Relaxed structures: Cu2ZnGeS4

In Cu2ZnGeS4, every Zn atom was replaced by Ni or Cd. Each began in the structure of Cu2ZnGeS4, and the atoms and the lattice relaxed within its symmetry.

Cu2ZnGeS4 (I-4), relaxed in MS0 (VASP):
{"group": "I-4", "cell": {"a": 5.303, "c": 10.551}, "sites": [["Cu", "2a", 0, 0, 0], ["Cu", "2d", 0, 0.5, 0.75], ["Ge", "2c", 0, 0.5, 0.25], ["S", "8g", 0.2415, 0.2503, 0.1275], ["Zn", "2b", 0, 0, 0.5]]}

Cu2NiGeS4 (I-4), relaxed in PBEsol (our DFT code):
{"group": "I-4", "cell": {"a": 5.13, "c": 10.448}, "sites": [["Cu", "2a", 0, 0, 0], ["Cu", "2d", 0, 0.5, 0.75], ["Ge", "2c", 0, 0.5, 0.25], ["Ni", "2b", 0, 0, 0.5], ["S", "8g", 0.2406, 0.2465, 0.6204]]}

Cu2NiGeS4 (I-4), relaxed in r2SCAN+rVV10 (our DFT code):
{"group": "I-4", "cell": {"a": 5.144, "c": 10.484}, "sites": [["Cu", "2a", 0, 0, 0], ["Cu", "2d", 0, 0.5, 0.75], ["Ge", "2c", 0, 0.5, 0.25], ["Ni", "2b", 0, 0, 0.5], ["S", "8g", 0.2435, 0.244, 0.6219]]}

Cu2CdGeS4 (I-4), relaxed in MS0 (VASP):
{"group": "I-4", "cell": {"a": 5.409, "c": 10.892}, "sites": [["Cd", "2b", 0, 0, 0.5], ["Cu", "2a", 0, 0, 0], ["Cu", "2d", 0, 0.5, 0.75], ["Ge", "2c", 0, 0.5, 0.25], ["S", "8g", 0.2253, 0.2368, 0.1343]]}

Cu2CdGeS4 (I-4), relaxed in r2SCAN+rVV10 (our DFT code):
{"group": "I-4", "cell": {"a": 5.376, "c": 10.848}, "sites": [["Cd", "2b", 0, 0, 0.5], ["Cu", "2a", 0, 0, 0], ["Cu", "2d", 0, 0.5, 0.75], ["Ge", "2c", 0, 0.5, 0.25], ["S", "8g", 0.2263, 0.2354, 0.1339]]}

Cu2CdGeS4 (I-4), relaxed in HSE06 (our DFT code):
{"group": "I-4", "cell": {"a": 5.441, "c": 10.923}, "sites": [["Cd", "2b", 0, 0, 0.5], ["Cu", "2a", 0, 0, 0], ["Cu", "2d", 0, 0.5, 0.75], ["Ge", "2c", 0, 0.5, 0.25], ["S", "8g", 0.2243, 0.2431, 0.1344]]}

Cu2CdGeS4 (I-4), relaxed in rev-vdW-DF2 (CP2K):
{"group": "I-4", "cell": {"a": 5.456, "c": 11.013}, "sites": [["Cd", "2b", 0, 0, 0.5], ["Cu", "2a", 0, 0, 0], ["Cu", "2d", 0, 0.5, 0.75], ["Ge", "2c", 0, 0.5, 0.25], ["S", "8g", 0.2273, 0.233, 0.1336]]}

Cu2CdGeS4 (I-4), held on the lattice of Cu2ZnGeS4, relaxed in r2SCAN (our DFT code):
{"group": "I-4", "cell": {"a": 5.307, "c": 10.526}, "sites": [["Cd", "2b", 0, 0, 0.5], ["Cu", "2a", 0, 0, 0], ["Cu", "2d", 0, 0.5, 0.75], ["Ge", "2c", 0, 0.5, 0.25], ["S", "8g", 0.2269, 0.234, 0.1337]]}

Cu2CdGeS4 (I-4), held on the lattice of Cu2ZnGeS4, relaxed in PBEsol (our DFT code):
{"group": "I-4", "cell": {"a": 5.267, "c": 10.483}, "sites": [["Cd", "2b", 0, 0, 0.5], ["Cu", "2a", 0, 0, 0], ["Cu", "2d", 0, 0.5, 0.75], ["Ge", "2c", 0, 0.5, 0.25], ["S", "8g", 0.2293, 0.2306, 0.1329]]}

Cu2CdGeS4 (I-4), held on the lattice of Cu2ZnGeS4, relaxed in r2SCAN+rVV10 (our DFT code):
{"group": "I-4", "cell": {"a": 5.285, "c": 10.487}, "sites": [["Cd", "2b", 0, 0, 0.5], ["Cu", "2a", 0, 0, 0], ["Cu", "2d", 0, 0.5, 0.75], ["Ge", "2c", 0, 0.5, 0.25], ["S", "8g", 0.2272, 0.2334, 0.1337]]}

Cu2CdGeS4 (I-4), held on the lattice of Cu2ZnGeS4, relaxed in HSE06 (our DFT code):
{"group": "I-4", "cell": {"a": 5.357, "c": 10.559}, "sites": [["Cd", "2b", 0, 0, 0.5], ["Cu", "2a", 0, 0, 0], ["Cu", "2d", 0, 0.5, 0.75], ["Ge", "2c", 0, 0.5, 0.25], ["S", "8g", 0.2254, 0.2398, 0.134]]}
